Relaxed structures from a DFT study of Hg on Si's site in SiGe (F-43m)

They can include metastable forms and reference structures, such as a clean host or a free molecule. Learned potentials proposed many of the starting structures, and made any amorphous part.

A periodic cell (Ge108HgSi107, charge -2), relaxed in HSE06:
216
Lattice="-0.0001 0 -16.6403 16.6402 0 0.0001 0 -16.6402 0" pbc="T T T"
Ge 16.577 -16.579 -16.579
Ge 2.835 -2.836 -16.579
Si 6.922 -15.264 -15.264
Si 12.482 -15.252 -15.252
Si 4.15 -12.491 -15.264
Si 9.705 -12.482 -15.253
Si 15.251 -12.483 -15.252
Si 1.386 -9.707 -15.255
Si 6.932 -9.709 -15.253
Si 12.481 -9.706 -15.254
Si 4.162 -6.931 -15.252
Si 9.708 -6.933 -15.254
Si 15.263 -6.923 -15.264
Si 6.93 -4.163 -15.252
Si 12.49 -4.151 -15.264
Si 9.706 -1.387 -15.255
Si 1.349 -15.237 -15.237
Si 1.423 -4.178 -15.236
Si 4.177 -1.424 -15.237
Si 15.235 -1.351 -15.236
Ge 5.541 -13.872 -13.872
Ge 11.093 -13.868 -13.868
Ge 2.773 -11.096 -13.868
Ge 8.318 -11.096 -13.867
Ge 13.867 -11.094 -13.868
Ge -0.001 -8.318 -13.868
Ge 5.545 -8.321 -13.868
Ge 11.095 -8.319 -13.867
Ge 8.32 -5.546 -13.868
Ge 13.871 -5.542 -13.872
Ge 0.006 -2.768 -13.891
Ge 11.095 -2.774 -13.868
Ge 2.767 -0.006 -13.891
Ge 8.318 0 -13.868
Ge 0.01 -13.842 -13.842
Ge 2.763 -5.572 -13.842
Ge 5.571 -2.764 -13.842
Ge 13.841 -0.01 -13.842
Si 4.15 -15.264 -12.492
Si 9.705 -15.253 -12.482
Si 15.251 -15.252 -12.483
Si 1.384 -12.461 -12.462
Si 6.929 -12.484 -12.484
Si 12.481 -12.481 -12.481
Si 4.16 -9.709 -12.482
Si 9.706 -9.707 -12.482
Si 15.252 -9.706 -12.482
Si 1.389 -6.953 -12.462
Si 6.932 -6.933 -12.481
Si 12.483 -6.93 -12.484
Si 4.162 -4.163 -12.483
Si 9.708 -4.161 -12.482
Si 15.263 -4.151 -12.491
Si 1.386 -1.387 -12.49
Si 6.952 -1.39 -12.462
Si 12.461 -1.384 -12.461
Ge 2.774 -13.868 -11.096
Ge 8.318 -13.867 -11.096
Ge 13.867 -13.868 -11.094
Ge 5.546 -11.096 -11.096
Ge 11.094 -11.094 -11.094
Ge 16.638 -11.084 -11.084
Ge 2.774 -8.33 -11.084
Ge 8.319 -8.32 -11.094
Ge 13.866 -8.319 -11.096
Ge -0.001 -5.546 -11.096
Ge 5.545 -5.546 -11.094
Ge 11.095 -5.547 -11.096
Ge 2.772 -2.773 -11.098
Ge 8.329 -2.775 -11.084
Ge 13.867 -2.774 -11.096
Ge 0 -0.001 -11.098
Ge 5.545 0 -11.096
Ge 11.083 0.001 -11.084
Si 1.386 -15.255 -9.707
Si 6.932 -15.253 -9.709
Si 12.481 -15.253 -9.706
Si 4.16 -12.482 -9.709
Si 9.706 -12.482 -9.707
Si 15.253 -12.482 -9.706
Si 1.386 -9.707 -9.707
Si 6.932 -9.707 -9.707
Si 12.481 -9.707 -9.707
Si 4.16 -6.933 -9.706
Si 9.706 -6.933 -9.707
Si 15.253 -6.932 -9.708
Si 1.386 -4.159 -9.707
Si 6.932 -4.161 -9.706
Si 12.481 -4.161 -9.708
Si 4.158 -1.387 -9.707
Si 9.706 -1.387 -9.707
Si 15.254 -1.387 -9.707
Ge -0.001 -13.868 -8.319
Ge 5.545 -13.868 -8.321
Ge 11.095 -13.867 -8.319
Ge 2.774 -11.084 -8.33
Ge 8.319 -11.094 -8.32
Ge 13.866 -11.096 -8.319
Ge 5.546 -8.319 -8.319
Ge 11.094 -8.32 -8.32
Ge 16.638 -8.33 -8.33
Ge 2.773 -5.546 -8.319
Ge 8.318 -5.547 -8.319
Ge 13.867 -5.546 -8.32
Ge 0 -2.773 -8.316
Ge 5.545 -2.774 -8.318
Ge 11.083 -2.775 -8.33
Ge 2.772 -0.001 -8.317
Ge 8.329 0.001 -8.33
Ge 13.867 0 -8.319
Si 1.389 -12.461 -6.953
Si 1.383 -6.953 -6.953
Si 6.952 -1.384 -6.953
Si 12.461 -1.39 -6.953
Si 4.162 -15.252 -6.931
Si 9.708 -15.253 -6.933
Si 15.263 -15.264 -6.923
Si 6.932 -12.481 -6.933
Si 12.483 -12.484 -6.93
Si 4.16 -9.706 -6.933
Si 9.706 -9.707 -6.933
Si 15.253 -9.708 -6.933
Si 6.929 -6.93 -6.93
Si 12.481 -6.933 -6.933
Si 4.15 -4.151 -6.923
Si 9.705 -4.161 -6.933
Si 15.251 -4.162 -6.931
Si 1.386 -1.387 -6.925
Ge 2.763 -13.842 -5.572
Ge 0.01 -5.572 -5.572
Ge 13.842 -2.763 -5.572
Ge 5.571 -0.01 -5.572
Ge 8.32 -13.868 -5.546
Ge 13.871 -13.872 -5.542
Ge -0.001 -11.096 -5.546
Ge 5.545 -11.094 -5.546
Ge 11.095 -11.096 -5.547
Ge 2.773 -8.318 -5.546
Ge 8.318 -8.319 -5.547
Ge 13.867 -8.32 -5.546
Ge 5.541 -5.542 -5.542
Ge 11.093 -5.546 -5.546
Ge 2.767 -2.768 -5.524
Ge 8.318 -2.774 -5.546
Ge 0.006 -0.006 -5.524
Ge 11.095 0 -5.546
Si 6.93 -15.252 -4.163
Si 12.49 -15.264 -4.151
Si 1.423 -15.236 -4.178
Si 4.162 -12.483 -4.163
Si 9.708 -12.482 -4.161
Si 15.263 -12.491 -4.151
Si 1.386 -9.707 -4.159
Si 6.932 -9.706 -4.161
Si 12.481 -9.708 -4.161
Si 4.15 -6.923 -4.151
Si 9.705 -6.932 -4.161
Si 15.251 -6.931 -4.162
Si 1.35 -4.178 -4.178
Si 6.922 -4.151 -4.151
Si 12.483 -4.162 -4.162
Si 4.177 -1.351 -4.178
Si 9.706 -1.387 -4.159
Si 15.236 -1.423 -4.178
Ge 2.835 -16.579 -2.836
Ge 0.006 -13.89 -2.768
Ge 11.095 -13.868 -2.774
Ge 5.571 -13.842 -2.764
Ge 2.772 -11.098 -2.773
Ge 8.329 -11.084 -2.775
Ge 13.867 -11.096 -2.774
Ge 0 -8.316 -2.773
Ge 5.545 -8.318 -2.774
Ge 11.083 -8.33 -2.775
Ge 13.842 -5.572 -2.763
Ge 2.767 -5.524 -2.768
Ge 8.318 -5.546 -2.774
Ge 5.523 -2.768 -2.768
Ge 11.097 -2.773 -2.773
Ge 16.578 -2.835 -2.835
Ge 8.316 -0.001 -2.773
Ge 13.89 -0.006 -2.768
Si 9.706 -15.255 -1.387
Si 4.177 -15.237 -1.424
Si 15.235 -15.236 -1.351
Si 1.386 -12.49 -1.387
Si 6.952 -12.461 -1.39
Si 12.461 -12.461 -1.384
Si 4.158 -9.707 -1.387
Si 9.706 -9.707 -1.387
Si 15.254 -9.707 -1.387
Si 6.952 -6.953 -1.384
Si 12.461 -6.953 -1.39
Si 1.386 -6.925 -1.387
Si 4.177 -4.178 -1.351
Si 9.707 -4.159 -1.387
Si 15.236 -4.178 -1.423
Hg 1.386 -1.387 -1.387
Si 6.924 -1.387 -1.387
Si 12.489 -1.387 -1.387
Ge 2.767 -13.891 -0.006
Ge 8.318 -13.868 0
Ge 13.841 -13.842 -0.01
Ge 0 -11.098 -0.001
Ge 5.545 -11.096 0
Ge 11.083 -11.084 0.001
Ge 2.772 -8.316 -0.001
Ge 8.329 -8.33 0.001
Ge 13.867 -8.318 0
Ge 5.571 -5.572 -0.01
Ge 0.006 -5.524 -0.006
Ge 11.095 -5.546 0
Ge 8.316 -2.773 -0.001
Ge 13.89 -2.768 -0.006
Ge 5.523 -0.006 -0.006
Ge 11.097 -0.001 -0.001
